Relaxed structures from a DFT study of a free-standing (001) film of 6 cation layers cut from monoclinic (P21/c) HfO2; with 1 H2O taken up on each face per 26 Å² cell

They can include metastable forms, forms that only their symmetry keeps from distorting, and reference structures, such as a clean host or a free molecule. Many lattices were held, and may come from another functional. Learned potentials proposed many of the starting structures, and made any amorphous part.

A film (4 H, 12 Hf and 26 O atoms), relaxed in r2SCAN+rVV10:
42
Lattice="5.0868 0 0 0 5.1829 0 0 0 30.6" pbc="T T F"
H 3.327 3.212 6.996
O 3.848 3.862 7.472
O 4.386 1.311 7.726
H 0.573 5.061 7.711
O 1.19 4.44 8.155
Hf 3.032 0.237 8.663
Hf 0.009 2.778 8.915
O 1.792 1.8 9.164
O 3.6 3.971 10.026
O 4.072 1.303 10.265
O 0.807 3.488 10.851
Hf 2.495 2.417 11.17
Hf 4.73 4.978 11.626
O 1.367 0.876 11.86
O 3.15 3.855 12.595
O 3.654 1.351 12.824
O 0.375 4.338 13.508
Hf 2.101 0.238 13.781
Hf 4.29 2.82 14.216
O 0.933 1.755 14.479
O 2.728 3.948 15.188
O 3.229 1.27 15.412
O 5.024 3.463 16.121
Hf 1.667 2.397 16.384
Hf 3.856 4.979 16.819
O 0.495 0.879 17.093
O 2.303 3.866 17.776
O 2.806 1.362 18.005
O 4.59 4.34 18.74
Hf 1.227 0.238 18.974
Hf 3.462 2.798 19.43
O 0.063 1.727 19.749
O 1.884 3.912 20.335
O 2.357 1.243 20.574
O 4.164 3.414 21.436
Hf 0.861 2.436 21.685
Hf 2.925 4.977 21.937
O 4.767 0.774 22.445
H 0.297 0.153 22.889
O 1.57 3.903 22.874
O 2.109 1.352 23.128
H 2.63 2.002 23.604

A film (4 H, 12 Hf and 26 O atoms), relaxed in r2SCAN+rVV10:
42
Lattice="5.0868 0 0 0 5.1829 0 0 0 30.6" pbc="T T F"
H 3.316 3.203 7.003
O 3.836 3.853 7.48
O 4.37 1.302 7.734
H 0.56 5.046 7.717
O 1.177 4.428 8.164
Hf 3.018 0.227 8.671
Hf 5.081 2.766 8.924
O 1.778 1.789 9.173
O 3.585 3.959 10.035
O 4.058 1.29 10.272
O 0.79 3.473 10.863
Hf 2.48 2.404 11.178
Hf 4.715 4.966 11.634
O 1.354 0.859 11.865
O 3.134 3.842 12.604
O 3.639 1.339 12.828
O 0.354 4.332 13.523
Hf 2.087 0.223 13.787
Hf 4.274 2.804 14.224
O 0.924 1.75 14.476
O 2.712 3.933 15.197
O 3.217 1.252 15.412
O 5 3.429 16.141
Hf 1.652 2.377 16.387
Hf 3.845 4.968 16.821
O 0.498 0.837 17.075
O 2.287 3.847 17.784
O 2.796 1.349 18
O 4.563 4.353 18.757
Hf 1.223 0.206 18.975
Hf 3.432 2.8 19.427
O 0.075 1.746 19.706
O 1.891 3.918 20.358
O 2.36 1.236 20.554
O 4.149 3.386 21.439
Hf 0.776 2.294 21.663
Hf 3.031 5.034 21.902
O 4.757 0.761 22.301
O 1.545 3.886 22.956
O 2.113 1.326 23.128
H 0.881 4.58 23.141
H 2.662 1.959 23.597

A film (4 H, 12 Hf and 26 O atoms), relaxed in r2SCAN+rVV10:
42
Lattice="5.0868 0 0 0 5.1829 0 0 0 30.6" pbc="T T F"
H 3.329 3.206 6.982
O 3.849 3.856 7.459
O 4.385 1.305 7.713
H 0.574 5.05 7.695
O 1.191 4.431 8.142
Hf 3.032 0.231 8.65
Hf 0.008 2.77 8.903
O 1.792 1.793 9.152
O 3.598 3.964 10.014
O 4.072 1.295 10.252
O 0.804 3.478 10.841
Hf 2.494 2.409 11.157
Hf 4.728 4.97 11.613
O 1.367 0.864 11.845
O 3.148 3.846 12.583
O 3.653 1.342 12.809
O 0.37 4.335 13.497
Hf 2.099 0.229 13.767
Hf 4.287 2.811 14.201
O 0.935 1.753 14.457
O 2.725 3.941 15.177
O 3.228 1.264 15.396
O 5.019 3.446 16.106
Hf 1.663 2.384 16.367
Hf 3.859 4.973 16.798
O 0.505 0.854 17.056
O 2.298 3.853 17.77
O 2.802 1.351 17.995
O 4.594 4.332 18.7
Hf 1.233 0.214 18.956
Hf 3.435 2.823 19.415
O 0.056 1.714 19.691
O 1.885 3.947 20.354
O 2.359 1.274 20.582
O 4.227 3.47 21.339
Hf 0.751 2.273 21.625
Hf 3.025 5.022 21.909
O 4.628 0.874 22.333
O 1.793 3.626 22.973
O 1.926 1.101 23.199
H 1.224 0.589 23.618
H 2.167 2.972 23.582
